Relaxed structures from a DFT study of Hf(NEtMe)4 adsorbed on Ru(0001), with a quarter layer of O in hcp hollows (2×2)

They can include metastable forms and reference structures, such as a clean host or a free molecule. Learned potentials proposed many of the starting structures, and made any amorphous part.

A slab (C12H32HfN4O7Ru112), relaxed in r2SCAN+rVV10 with the first 56 atoms held:
168
Lattice="14.2712 0 0 -7.1356 12.3592 0 0 0 31" pbc="T T F"
Ru 4.077 0.589 5
Ru 11.213 0.589 5
Ru -0.51 1.471 5
Ru 6.626 1.471 5
Ru 2.039 2.354 5
Ru 9.174 2.354 5
Ru 4.587 3.237 5
Ru 11.723 3.237 5
Ru 0 4.12 5
Ru 7.136 4.12 5
Ru 2.548 5.003 5
Ru 9.684 5.003 5
Ru -2.039 5.885 5
Ru 5.097 5.885 5
Ru 0.51 6.768 5
Ru 7.645 6.768 5
Ru -4.077 7.651 5
Ru 3.058 7.651 5
Ru -1.529 8.534 5
Ru 5.607 8.534 5
Ru 1.019 9.416 5
Ru 8.155 9.416 5
Ru -3.568 10.299 5
Ru 3.568 10.299 5
Ru -1.019 11.182 5
Ru 6.116 11.182 5
Ru -5.606 12.065 5
Ru 1.529 12.065 5
Ru 5.606 0.294 7.126
Ru 12.742 0.294 7.126
Ru 1.019 1.177 7.126
Ru 8.155 1.177 7.126
Ru 3.568 2.06 7.126
Ru 10.703 2.06 7.126
Ru -1.019 2.943 7.126
Ru 6.116 2.943 7.126
Ru 1.529 3.825 7.126
Ru 8.665 3.825 7.126
Ru 4.077 4.708 7.126
Ru 11.213 4.708 7.126
Ru -0.51 5.591 7.126
Ru 6.626 5.591 7.126
Ru 2.039 6.474 7.126
Ru 9.174 6.474 7.126
Ru -2.549 7.357 7.126
Ru 4.587 7.357 7.126
Ru 0 8.239 7.126
Ru 7.136 8.239 7.126
Ru -4.587 9.122 7.126
Ru 2.548 9.122 7.126
Ru -2.039 10.005 7.126
Ru 5.097 10.005 7.126
Ru 0.51 10.888 7.126
Ru 7.645 10.888 7.126
Ru -4.077 11.771 7.126
Ru 3.058 11.771 7.126
Ru 4.082 0.588 9.222
Ru 9.167 2.349 9.221
Ru -0.002 4.116 9.213
Ru 5.098 5.891 9.223
Ru -4.076 7.649 9.217
Ru 6.115 11.171 9.224
Ru 11.225 0.601 9.277
Ru 6.641 1.443 9.253
Ru -0.543 1.476 9.272
Ru 2.054 2.373 9.269
Ru 4.554 3.245 9.264
Ru 11.731 3.205 9.273
Ru 7.158 4.146 9.264
Ru 2.557 4.971 9.27
Ru 9.659 5.005 9.273
Ru -2.026 5.901 9.274
Ru 7.661 6.738 9.267
Ru 0.478 6.763 9.256
Ru 3.076 7.682 9.276
Ru -1.53 8.504 9.258
Ru 5.576 8.537 9.257
Ru 1.028 9.422 9.256
Ru 8.18 9.439 9.269
Ru -3.599 10.302 9.272
Ru 3.557 10.27 9.292
Ru -0.987 11.203 9.259
Ru -5.6 12.036 9.266
Ru 1.505 12.047 9.288
Ru 5.665 0.33 11.317
Ru 8.092 1.137 11.344
Ru 1.016 1.176 11.264
Ru 6.113 2.956 11.251
Ru 11.21 4.701 11.27
Ru 2.032 6.475 11.277
Ru 4.613 7.408 11.335
Ru -0.082 8.145 11.313
Ru 7.152 8.234 11.256
Ru 5.083 9.944 11.338
Ru -2.039 10.02 11.273
Ru 3.033 11.748 11.306
Ru 12.713 0.383 11.357
Ru 10.796 2.04 11.36
Ru 3.527 2.156 11.365
Ru -1.083 2.871 11.373
Ru 1.611 3.797 11.356
Ru 8.64 3.911 11.368
Ru 4.03 4.627 11.357
Ru 6.741 5.568 11.367
Ru -0.55 5.667 11.357
Ru 9.124 6.406 11.371
Ru -2.462 7.335 11.367
Ru -4.619 9.201 11.369
Ru 7.754 10.871 11.369
Ru -4.152 11.711 11.355
Ru 2.744 9.053 11.634
Ru 0.42 11.028 11.612
O 4.051 0.599 12.502
O 9.181 2.353 12.506
O -0.001 4.124 12.503
O 5.119 5.852 12.504
O -4.068 7.65 12.513
O 6.142 11.212 12.496
O 0.927 9.256 12.624
H 2.244 5.917 13.12
H -2.239 10.713 13.078
H 3.467 12.139 13.443
H -1.237 9.388 13.777
N -0.254 11.241 13.754
H 5.88 0.768 13.949
H 1.041 7.087 13.86
N 3.21 8.784 13.853
C -1.48 10.448 13.892
C 1.978 6.556 14.01
H 5.338 8.714 13.951
H 4.65 10.343 14.007
H 7.649 0.809 14.084
H 4.074 6.887 14.194
C 6.756 0.232 14.326
C 4.497 9.317 14.325
H 10.191 1.174 14.445
C 3.143 7.417 14.428
C 10.535 0.133 14.493
Hf 1.481 10.064 14.487
H 1.794 5.765 14.743
H 11.569 0.116 14.861
H -3.082 9.905 15.203
C -2.295 10.659 15.161
H -2.765 11.643 15.173
N 2.501 11.65 15.244
H -0.979 8.088 15.321
H 6.671 0.182 15.419
H 4.539 9.289 15.424
H 3.128 7.526 15.521
H -1.659 10.555 16.041
H 0.122 6.997 16.141
N 0.753 8.996 16.053
C -0.313 8.008 16.185
H 8.925 0.856 16.442
C 2.205 12.202 16.563
H 2.597 9.505 16.952
H 1.413 11.603 17.027
H 11.308 0.584 17.117
C 1.679 8.951 17.178
H -1.967 7.417 17.43
H 1.975 7.916 17.406
C -1.129 8.115 17.47
C 3.407 12.267 17.499
H -1.529 9.12 17.61
H 3.863 11.282 17.623
H 1.259 9.388 18.092
H -0.531 7.862 18.346
H 10.239 0.272 18.482

A slab (C12H32HfN4O7Ru112), relaxed in r2SCAN+rVV10 with the first 56 atoms held:
168
Lattice="14.2712 0 0 -7.1356 12.3592 0 0 0 31" pbc="T T F"
Ru 4.077 0.589 5
Ru 11.213 0.589 5
Ru -0.51 1.471 5
Ru 6.626 1.471 5
Ru 2.039 2.354 5
Ru 9.174 2.354 5
Ru 4.587 3.237 5
Ru 11.723 3.237 5
Ru 0 4.12 5
Ru 7.136 4.12 5
Ru 2.548 5.003 5
Ru 9.684 5.003 5
Ru -2.039 5.885 5
Ru 5.097 5.885 5
Ru 0.51 6.768 5
Ru 7.645 6.768 5
Ru -4.077 7.651 5
Ru 3.058 7.651 5
Ru -1.529 8.534 5
Ru 5.607 8.534 5
Ru 1.019 9.416 5
Ru 8.155 9.416 5
Ru -3.568 10.299 5
Ru 3.568 10.299 5
Ru -1.019 11.182 5
Ru 6.116 11.182 5
Ru -5.606 12.065 5
Ru 1.529 12.065 5
Ru 5.606 0.294 7.126
Ru 12.742 0.294 7.126
Ru 1.019 1.177 7.126
Ru 8.155 1.177 7.126
Ru 3.568 2.06 7.126
Ru 10.703 2.06 7.126
Ru -1.019 2.943 7.126
Ru 6.116 2.943 7.126
Ru 1.529 3.825 7.126
Ru 8.665 3.825 7.126
Ru 4.077 4.708 7.126
Ru 11.213 4.708 7.126
Ru -0.51 5.591 7.126
Ru 6.626 5.591 7.126
Ru 2.039 6.474 7.126
Ru 9.174 6.474 7.126
Ru -2.549 7.357 7.126
Ru 4.587 7.357 7.126
Ru 0 8.239 7.126
Ru 7.136 8.239 7.126
Ru -4.587 9.122 7.126
Ru 2.548 9.122 7.126
Ru -2.039 10.005 7.126
Ru 5.097 10.005 7.126
Ru 0.51 10.888 7.126
Ru 7.645 10.888 7.126
Ru -4.077 11.771 7.126
Ru 3.058 11.771 7.126
Ru 4.077 0.585 9.218
Ru 9.174 2.351 9.219
Ru -0.001 4.117 9.224
Ru 5.095 5.883 9.217
Ru -4.078 7.647 9.217
Ru 1.02 9.414 9.219
Ru 6.117 11.18 9.218
Ru 11.23 0.606 9.281
Ru 6.635 1.44 9.278
Ru -0.541 1.476 9.269
Ru 2.06 2.378 9.265
Ru 4.562 3.242 9.281
Ru 11.735 3.203 9.274
Ru 7.155 4.139 9.279
Ru 2.558 4.972 9.268
Ru 9.654 5.005 9.277
Ru -2.022 5.904 9.271
Ru 7.654 6.738 9.278
Ru 0.476 6.774 9.267
Ru 3.075 7.67 9.273
Ru -1.522 8.505 9.278
Ru 5.579 8.538 9.277
Ru 8.172 9.437 9.277
Ru -3.597 10.306 9.279
Ru 3.576 10.269 9.277
Ru -1 11.203 9.277
Ru -5.597 12.034 9.274
Ru 1.499 12.07 9.278
Ru 1.017 1.174 11.281
Ru 6.117 2.938 11.274
Ru 11.211 4.71 11.289
Ru 2.042 6.461 11.285
Ru 7.134 8.237 11.272
Ru -2.04 10.005 11.273
Ru 3.054 11.766 11.274
Ru 5.7 0.276 11.377
Ru 12.705 0.373 11.367
Ru 8.098 1.107 11.376
Ru 10.794 2.033 11.369
Ru 3.544 2.145 11.363
Ru -1.076 2.87 11.369
Ru 1.614 3.81 11.354
Ru 8.629 3.903 11.369
Ru 4.024 4.631 11.37
Ru 6.722 5.57 11.374
Ru -0.541 5.676 11.366
Ru 9.108 6.411 11.364
Ru -2.455 7.346 11.366
Ru 4.566 7.44 11.365
Ru -0.062 8.176 11.363
Ru 2.638 9.111 11.367
Ru -4.618 9.211 11.37
Ru 5.033 9.93 11.369
Ru 7.735 10.858 11.366
Ru 0.478 10.971 11.376
Ru -4.129 11.699 11.368
O 4.072 0.595 12.507
O 9.186 2.353 12.511
O 5.101 5.877 12.504
O -4.08 7.655 12.501
O 1.014 9.407 12.511
O 6.111 11.169 12.5
O -0.001 4.124 12.617
H 0.874 0.98 13.142
H 2.353 6.194 13.107
H 11.058 5.097 13.181
H 1.802 2.36 13.903
H 11.695 3.6 13.984
H 0.888 6.824 13.971
C 1.061 1.591 14.138
C 11.413 4.639 14.187
C 1.861 6.381 14.189
H 2.705 8.352 14.292
H 13.244 0.207 14.408
H -0.777 8.028 14.359
H 3.638 4.344 14.499
H -3.015 7.097 14.52
H 11.298 1.667 14.624
H 1.54 0.799 14.735
N -0.141 2.082 14.661
N -1.809 5.407 14.744
H 10.479 4.632 14.767
N 1.709 5.146 14.83
H 3.832 7.085 14.784
C 2.791 7.404 14.823
Hf -0.146 4.18 14.881
C 13.287 1.002 15.165
C -2.261 6.712 15.217
C 2.927 4.53 15.32
C -1.154 7.741 15.344
C 11.877 1.425 15.52
H 2.697 3.571 15.789
H -1.538 8.642 15.825
H -0.315 7.377 15.943
H 2.505 7.558 15.867
H 11.362 0.606 16.024
H 13.771 0.554 16.047
H 3.433 5.147 16.07
H 11.876 2.288 16.191
H -2.772 6.587 16.185
N -0.194 3.919 16.928
H 0.909 2.135 16.999
H -0.898 5.853 17.32
H 11.38 4.394 17.404
C 0.404 2.83 17.671
C -0.828 4.883 17.819
H -0.337 2.251 18.242
C -2.227 4.468 18.268
H 1.147 3.201 18.392
H -0.19 5.042 18.701
H 12.056 3.498 18.769
H -2.647 5.199 18.962

A slab (C12H32HfN4O7Ru112), relaxed in r2SCAN+rVV10 with the first 56 atoms held:
168
Lattice="14.2712 0 0 -7.1356 12.3592 0 0 0 31" pbc="T T F"
Ru 4.077 0.589 5
Ru 11.213 0.589 5
Ru -0.51 1.471 5
Ru 6.626 1.471 5
Ru 2.039 2.354 5
Ru 9.174 2.354 5
Ru 4.587 3.237 5
Ru 11.723 3.237 5
Ru 0 4.12 5
Ru 7.136 4.12 5
Ru 2.548 5.003 5
Ru 9.684 5.003 5
Ru -2.039 5.885 5
Ru 5.097 5.885 5
Ru 0.51 6.768 5
Ru 7.645 6.768 5
Ru -4.077 7.651 5
Ru 3.058 7.651 5
Ru -1.529 8.534 5
Ru 5.607 8.534 5
Ru 1.019 9.416 5
Ru 8.155 9.416 5
Ru -3.568 10.299 5
Ru 3.568 10.299 5
Ru -1.019 11.182 5
Ru 6.116 11.182 5
Ru -5.606 12.065 5
Ru 1.529 12.065 5
Ru 5.606 0.294 7.126
Ru 12.742 0.294 7.126
Ru 1.019 1.177 7.126
Ru 8.155 1.177 7.126
Ru 3.568 2.06 7.126
Ru 10.703 2.06 7.126
Ru -1.019 2.943 7.126
Ru 6.116 2.943 7.126
Ru 1.529 3.825 7.126
Ru 8.665 3.825 7.126
Ru 4.077 4.708 7.126
Ru 11.213 4.708 7.126
Ru -0.51 5.591 7.126
Ru 6.626 5.591 7.126
Ru 2.039 6.474 7.126
Ru 9.174 6.474 7.126
Ru -2.549 7.357 7.126
Ru 4.587 7.357 7.126
Ru 0 8.239 7.126
Ru 7.136 8.239 7.126
Ru -4.587 9.122 7.126
Ru 2.548 9.122 7.126
Ru -2.039 10.005 7.126
Ru 5.097 10.005 7.126
Ru 0.51 10.888 7.126
Ru 7.645 10.888 7.126
Ru -4.077 11.771 7.126
Ru 3.058 11.771 7.126
Ru 4.077 0.585 9.218
Ru 9.173 2.351 9.219
Ru 0 4.116 9.222
Ru 5.095 5.884 9.218
Ru -4.078 7.646 9.22
Ru 1.02 9.412 9.22
Ru 6.117 11.181 9.219
Ru 11.229 0.605 9.28
Ru 6.635 1.441 9.277
Ru -0.54 1.477 9.268
Ru 2.059 2.379 9.264
Ru 4.561 3.243 9.28
Ru 11.734 3.2 9.267
Ru 7.154 4.139 9.278
Ru 2.557 4.971 9.268
Ru 9.652 5.005 9.274
Ru -2.019 5.906 9.269
Ru 7.654 6.739 9.278
Ru 0.475 6.775 9.268
Ru 3.076 7.671 9.275
Ru -1.52 8.508 9.28
Ru 5.577 8.539 9.279
Ru 8.171 9.437 9.278
Ru -3.597 10.305 9.279
Ru 3.575 10.268 9.278
Ru -1.001 11.202 9.277
Ru -5.597 12.034 9.273
Ru 1.498 12.07 9.278
Ru 1.016 1.172 11.281
Ru 6.116 2.939 11.274
Ru 11.214 4.708 11.279
Ru 2.037 6.463 11.284
Ru 7.133 8.238 11.273
Ru -2.04 10.006 11.274
Ru 3.054 11.766 11.274
Ru 5.699 0.277 11.376
Ru 12.706 0.376 11.367
Ru 8.098 1.107 11.376
Ru 10.793 2.034 11.365
Ru 3.543 2.146 11.361
Ru -1.077 2.875 11.37
Ru 1.609 3.811 11.358
Ru 8.628 3.903 11.368
Ru 4.022 4.632 11.369
Ru 6.722 5.571 11.372
Ru -0.535 5.666 11.358
Ru 9.106 6.411 11.364
Ru -2.454 7.347 11.373
Ru 4.565 7.443 11.367
Ru -0.059 8.173 11.366
Ru 2.638 9.11 11.37
Ru -4.62 9.212 11.371
Ru 5.034 9.935 11.374
Ru 7.733 10.86 11.368
Ru 0.478 10.972 11.376
Ru -4.128 11.699 11.366
O 4.071 0.596 12.507
O 9.186 2.353 12.509
O 5.102 5.882 12.502
O -4.083 7.654 12.498
O 1.013 9.407 12.512
O 6.111 11.181 12.507
O -0.013 4.12 12.635
H 0.857 0.902 13.116
H 11.176 5.174 13.09
H 2.269 6.215 13.153
H 1.874 2.246 13.838
H 11.403 3.622 14.036
H -1.633 7.225 13.988
C 1.13 1.494 14.11
H 0.801 6.674 14.087
H 3.771 4.532 14.219
C 11.345 4.704 14.154
C 1.82 6.303 14.244
H 11.569 1.399 14.314
H 2.51 8.33 14.419
H 10.39 4.973 14.627
H 1.625 0.681 14.66
N -0.017 2.014 14.716
H 13.561 0.044 14.822
N 1.807 5.015 14.819
N -1.793 5.276 14.753
H 3.741 7.129 14.826
Hf -0.064 4.102 14.912
C -1.916 6.715 14.934
C 2.68 7.369 14.906
C 3.12 4.471 15.105
H -2.972 6.973 15.086
C 11.945 1.343 15.34
C 13.42 0.995 15.351
H 3.05 3.418 15.383
H 11.757 2.298 15.838
H 11.369 0.579 15.866
H 3.624 4.999 15.924
H 2.415 7.454 15.964
H -1.07 8.358 16.035
H -0.052 6.92 16.055
C -1.086 7.268 16.082
H 13.757 0.842 16.387
N -0.302 3.929 16.95
H 1.659 3.161 16.956
H -1.502 6.969 17.044
H -2.193 4.698 17.254
C 0.844 3.381 17.651
C -1.379 4.286 17.854
H 12.066 2.288 18.091
H 0.617 2.441 18.171
H 1.24 4.087 18.397
H -1.044 5.091 18.532
C 12.357 3.139 18.71
H 11.478 3.471 19.267
H -1.18 2.793 19.438

A slab (C12H32HfN4O7Ru112), relaxed in r2SCAN+rVV10 with the first 56 atoms held:
168
Lattice="14.2712 0 0 -7.1356 12.3592 0 0 0 31" pbc="T T F"
Ru 4.077 0.589 5
Ru 11.213 0.589 5
Ru -0.51 1.471 5
Ru 6.626 1.471 5
Ru 2.039 2.354 5
Ru 9.174 2.354 5
Ru 4.587 3.237 5
Ru 11.723 3.237 5
Ru 0 4.12 5
Ru 7.136 4.12 5
Ru 2.548 5.003 5
Ru 9.684 5.003 5
Ru -2.039 5.885 5
Ru 5.097 5.885 5
Ru 0.51 6.768 5
Ru 7.645 6.768 5
Ru -4.077 7.651 5
Ru 3.058 7.651 5
Ru -1.529 8.534 5
Ru 5.607 8.534 5
Ru 1.019 9.416 5
Ru 8.155 9.416 5
Ru -3.568 10.299 5
Ru 3.568 10.299 5
Ru -1.019 11.182 5
Ru 6.116 11.182 5
Ru -5.606 12.065 5
Ru 1.529 12.065 5
Ru 5.606 0.294 7.126
Ru 12.742 0.294 7.126
Ru 1.019 1.177 7.126
Ru 8.155 1.177 7.126
Ru 3.568 2.06 7.126
Ru 10.703 2.06 7.126
Ru -1.019 2.943 7.126
Ru 6.116 2.943 7.126
Ru 1.529 3.825 7.126
Ru 8.665 3.825 7.126
Ru 4.077 4.708 7.126
Ru 11.213 4.708 7.126
Ru -0.51 5.591 7.126
Ru 6.626 5.591 7.126
Ru 2.039 6.474 7.126
Ru 9.174 6.474 7.126
Ru -2.549 7.357 7.126
Ru 4.587 7.357 7.126
Ru 0 8.239 7.126
Ru 7.136 8.239 7.126
Ru -4.587 9.122 7.126
Ru 2.548 9.122 7.126
Ru -2.039 10.005 7.126
Ru 5.097 10.005 7.126
Ru 0.51 10.888 7.126
Ru 7.645 10.888 7.126
Ru -4.077 11.771 7.126
Ru 3.058 11.771 7.126
Ru 4.084 0.587 9.225
Ru 9.168 2.35 9.224
Ru 0.002 4.116 9.217
Ru 5.097 5.885 9.218
Ru -4.078 7.649 9.216
Ru 1.012 9.421 9.235
Ru 6.117 11.179 9.216
Ru 11.234 0.606 9.273
Ru 6.628 1.435 9.262
Ru -0.539 1.474 9.276
Ru 2.058 2.372 9.273
Ru 4.555 3.245 9.272
Ru 11.73 3.207 9.272
Ru 7.155 4.146 9.269
Ru 2.558 4.972 9.274
Ru 9.655 5.009 9.273
Ru -2.025 5.901 9.276
Ru 7.654 6.74 9.275
Ru 0.477 6.77 9.263
Ru 3.087 7.664 9.258
Ru -1.515 8.508 9.281
Ru 5.58 8.538 9.278
Ru 8.175 9.438 9.276
Ru -3.594 10.305 9.275
Ru 3.578 10.27 9.261
Ru -0.989 11.191 9.285
Ru -5.598 12.033 9.275
Ru 1.485 12.056 9.268
Ru 1.02 1.174 11.269
Ru 8.092 1.164 11.325
Ru 6.112 2.952 11.258
Ru 11.206 4.703 11.27
Ru 2.026 6.468 11.276
Ru 7.136 8.239 11.271
Ru 2.651 9.089 11.332
Ru -2.024 10.007 11.302
Ru 3.047 11.773 11.275
Ru 5.693 0.299 11.355
Ru 12.721 0.374 11.368
Ru 10.804 2.053 11.36
Ru 3.538 2.151 11.372
Ru -1.082 2.865 11.364
Ru 1.623 3.792 11.362
Ru 8.634 3.926 11.37
Ru 4.027 4.639 11.368
Ru 6.718 5.577 11.373
Ru -0.552 5.664 11.362
Ru 9.116 6.411 11.37
Ru -2.462 7.328 11.365
Ru 4.564 7.44 11.367
Ru -0.062 8.145 11.367
Ru -4.622 9.207 11.36
Ru 5.04 9.936 11.365
Ru 7.741 10.867 11.376
Ru -4.142 11.71 11.36
Ru 0.503 11.03 11.629
O 4.075 0.586 12.507
O 9.187 2.376 12.505
O 0.001 4.094 12.489
O 5.094 5.892 12.508
O -4.072 7.653 12.505
O 6.114 11.174 12.506
O 1.098 9.261 12.634
H 9.931 0.025 13.023
H 1.664 6.254 13.133
H -2.254 9.533 13.245
H 2.882 10.754 13.821
N 0.931 11.542 13.753
C 2.382 11.725 13.876
H 7.593 1.272 13.953
H 2.605 7.569 13.959
H -2.835 11.086 13.979
H -0.469 5.644 14.121
C 1.827 6.829 14.148
H 6.243 0.141 14.155
C -2.568 10.046 14.191
C 7.306 0.29 14.349
H -3.478 9.498 14.476
N 0.617 7.356 14.63
Hf 0.395 9.487 14.645
H 2.244 6.013 14.755
H -2.19 7.288 14.85
H 11.144 0.131 15.019
H 9.74 1.199 15.022
C -0.285 6.273 15.006
C 10.054 0.156 15.063
N -1.512 9.887 15.162
H 7.456 0.317 15.435
H 3.156 8.844 15.43
C -1.616 6.707 15.576
H 0.23 5.616 15.726
H -2.201 5.823 15.834
H 2.592 12.071 16
N 1.522 9.814 16.309
H -3.36 11.671 16.252
C 2.822 9.167 16.424
H -1.489 7.307 16.48
C -2.025 9.978 16.526
H -2.841 9.25 16.643
H 3.57 9.908 16.75
H -1.744 12.115 16.802
C -2.534 11.367 16.897
H 2.09 7.238 17.053
H -1.24 9.669 17.222
H 0.334 11.237 17.306
H 3.82 7.487 17.359
C 2.84 7.968 17.365
C 1.175 10.567 17.497
H 2.017 11.19 17.832
H -2.894 11.376 17.927
H 0.898 9.925 18.345
H 2.62 8.267 18.391

The free adsorbate (C12H32HfN4), relaxed in r2SCAN+rVV10:
49
C12H32HfN4
Hf 0.26 -0.077 -0.227
C 1.483 2.692 2.486
C 0.533 2.568 1.298
N 1.038 1.758 0.204
C 2.16 2.361 -0.488
H 1.752 1.702 2.859
H 2.402 3.213 2.212
H 1.016 3.253 3.299
H 0.279 3.576 0.929
H -0.411 2.131 1.648
H 2.445 1.75 -1.348
H 1.905 3.364 -0.862
H 3.052 2.468 0.145
C -1.13 -0.169 3.638
C -1.455 -0.598 2.21
N -0.32 -1.095 1.45
C 0.197 -2.351 1.95
H -0.353 0.598 3.641
H -0.778 -1.01 4.236
H -2.018 0.236 4.129
H -2.251 -1.363 2.236
H -1.884 0.259 1.672
H 0.659 -2.262 2.943
H 0.957 -2.744 1.272
H -0.599 -3.108 2.029
C -3.767 -0.47 -0.995
C -2.376 -0.811 -1.526
N -1.389 0.247 -1.374
C -1.684 1.425 -2.163
H -4.213 0.36 -1.544
H -3.718 -0.193 0.06
H -4.434 -1.328 -1.095
H -2.011 -1.703 -0.999
H -2.458 -1.094 -2.589
H -0.86 2.138 -2.093
H -2.593 1.946 -1.833
H -1.823 1.17 -3.225
C 0.629 -1.737 -3.381
C 1.875 -1.763 -2.518
N 1.669 -1.139 -1.231
C 2.851 -1.22 -0.39
H 0.291 -0.713 -3.552
H -0.187 -2.28 -2.9
H 0.824 -2.203 -4.348
H 2.704 -1.265 -3.048
H 2.198 -2.807 -2.375
H 3.722 -0.731 -0.85
H 3.13 -2.26 -0.165
H 2.683 -0.72 0.576

A slab (C12H32HfN4O7Ru112), relaxed in rev-vdW-DF2 with the first 56 atoms held:
168
Lattice="14.3468 0 0 -7.1734 12.4247 0 0 0 31.1643" pbc="T T F"
Ru 4.099 0.592 5.027
Ru 11.272 0.592 5.027
Ru -0.513 1.479 5.027
Ru 6.661 1.479 5.027
Ru 2.05 2.366 5.027
Ru 9.223 2.366 5.027
Ru 4.611 3.254 5.027
Ru 11.785 3.254 5.027
Ru 0 4.142 5.027
Ru 7.174 4.142 5.027
Ru 2.562 5.029 5.027
Ru 9.735 5.029 5.027
Ru -2.05 5.916 5.027
Ru 5.124 5.916 5.027
Ru 0.513 6.804 5.027
Ru 7.686 6.804 5.027
Ru -4.099 7.692 5.027
Ru 3.074 7.692 5.027
Ru -1.537 8.579 5.027
Ru 5.637 8.579 5.027
Ru 1.024 9.466 5.027
Ru 8.198 9.466 5.027
Ru -3.587 10.354 5.027
Ru 3.587 10.354 5.027
Ru -1.024 11.241 5.027
Ru 6.148 11.241 5.027
Ru -5.636 12.129 5.027
Ru 1.537 12.129 5.027
Ru 5.636 0.296 7.164
Ru 12.809 0.296 7.164
Ru 1.024 1.183 7.164
Ru 8.198 1.183 7.164
Ru 3.587 2.071 7.164
Ru 10.76 2.071 7.164
Ru -1.024 2.959 7.164
Ru 6.148 2.959 7.164
Ru 1.537 3.845 7.164
Ru 8.711 3.845 7.164
Ru 4.099 4.733 7.164
Ru 11.272 4.733 7.164
Ru -0.513 5.621 7.164
Ru 6.661 5.621 7.164
Ru 2.05 6.508 7.164
Ru 9.223 6.508 7.164
Ru -2.562 7.396 7.164
Ru 4.611 7.396 7.164
Ru 0 8.283 7.164
Ru 7.174 8.283 7.164
Ru -4.611 9.17 7.164
Ru 2.561 9.17 7.164
Ru -2.05 10.058 7.164
Ru 5.124 10.058 7.164
Ru 0.513 10.946 7.164
Ru 7.686 10.946 7.164
Ru -4.099 11.833 7.164
Ru 3.074 11.833 7.164
Ru 4.103 0.592 9.27
Ru 11.282 0.601 9.327
Ru -0.546 1.483 9.319
Ru 6.676 1.454 9.3
Ru 2.063 2.385 9.316
Ru 9.216 2.363 9.271
Ru 11.792 3.224 9.32
Ru 4.58 3.262 9.311
Ru -0.003 4.139 9.264
Ru 7.194 4.166 9.311
Ru 2.569 4.999 9.318
Ru 9.711 5.031 9.32
Ru -2.038 5.931 9.321
Ru 5.125 5.922 9.271
Ru 0.482 6.8 9.306
Ru 7.701 6.776 9.314
Ru -4.098 7.69 9.268
Ru 3.091 7.722 9.326
Ru -1.538 8.551 9.307
Ru 5.608 8.581 9.304
Ru 1.033 9.473 9.308
Ru 8.222 9.487 9.316
Ru 3.575 10.327 9.338
Ru -3.617 10.357 9.32
Ru 6.148 11.232 9.273
Ru -0.993 11.261 9.308
Ru -5.63 12.102 9.313
Ru 1.514 12.111 9.336
Ru 1.021 1.183 11.326
Ru 6.145 2.972 11.314
Ru 11.269 4.726 11.333
Ru 2.044 6.51 11.339
Ru 7.189 8.278 11.319
Ru -2.053 10.072 11.333
Ru 5.692 0.333 11.373
Ru 12.778 0.382 11.418
Ru 8.136 1.144 11.402
Ru 10.849 2.05 11.42
Ru 3.546 2.165 11.424
Ru -1.088 2.889 11.432
Ru 1.616 3.818 11.415
Ru 8.686 3.929 11.428
Ru 4.053 4.654 11.415
Ru 6.773 5.598 11.426
Ru -0.553 5.694 11.417
Ru 9.173 6.443 11.43
Ru -2.477 7.375 11.426
Ru 4.639 7.449 11.392
Ru -0.08 8.193 11.376
Ru -4.644 9.249 11.428
Ru 5.111 9.999 11.395
Ru 7.791 10.93 11.427
Ru -4.172 11.777 11.414
Ru 3.046 11.807 11.368
Ru 2.758 9.108 11.698
Ru 0.422 11.086 11.675
O 4.073 0.603 12.569
O 9.23 2.365 12.574
O -0.001 4.145 12.57
O 5.145 5.884 12.568
O -4.09 7.692 12.58
O 6.174 11.271 12.562
O 0.932 9.308 12.694
H -2.247 10.779 13.136
H 2.306 5.958 13.19
H 3.386 12.284 13.597
N -0.259 11.301 13.838
H 1.08 7.117 13.942
N 3.226 8.853 13.937
H -1.257 9.444 13.867
H 5.915 0.778 14.02
H 5.367 8.828 14.022
C -1.495 10.514 13.971
C 2.031 6.595 14.09
H 4.636 10.453 14.091
H 7.695 0.812 14.158
H 4.135 6.961 14.254
C 6.795 0.235 14.405
C 4.508 9.414 14.405
C 3.19 7.476 14.502
Hf 1.468 10.103 14.588
C 10.513 0.156 14.672
H 10.153 1.203 14.685
H 1.86 5.795 14.829
H 11.56 0.139 15.029
C -2.334 10.745 15.228
H -2.803 11.737 15.221
H -0.98 8.078 15.309
H -3.133 9.989 15.262
N 2.462 11.69 15.404
H 6.707 0.191 15.506
H 4.557 9.381 15.513
H 3.188 7.576 15.606
N 0.729 8.984 16.127
H -1.714 10.644 16.13
H 0.095 6.974 16.169
C -0.346 7.992 16.206
H 8.931 0.786 16.676
C 2.174 12.184 16.752
H 2.558 9.473 17.092
H 1.376 11.566 17.199
H 11.334 0.472 17.326
C 1.631 8.905 17.276
H -2.057 7.376 17.376
H 1.926 7.856 17.477
C -1.219 8.084 17.46
H -1.636 9.091 17.594
C 3.385 12.208 17.688
H 3.838 11.209 17.779
H 1.182 9.311 18.201
H -0.656 7.823 18.367
H 10.257 0.117 18.692
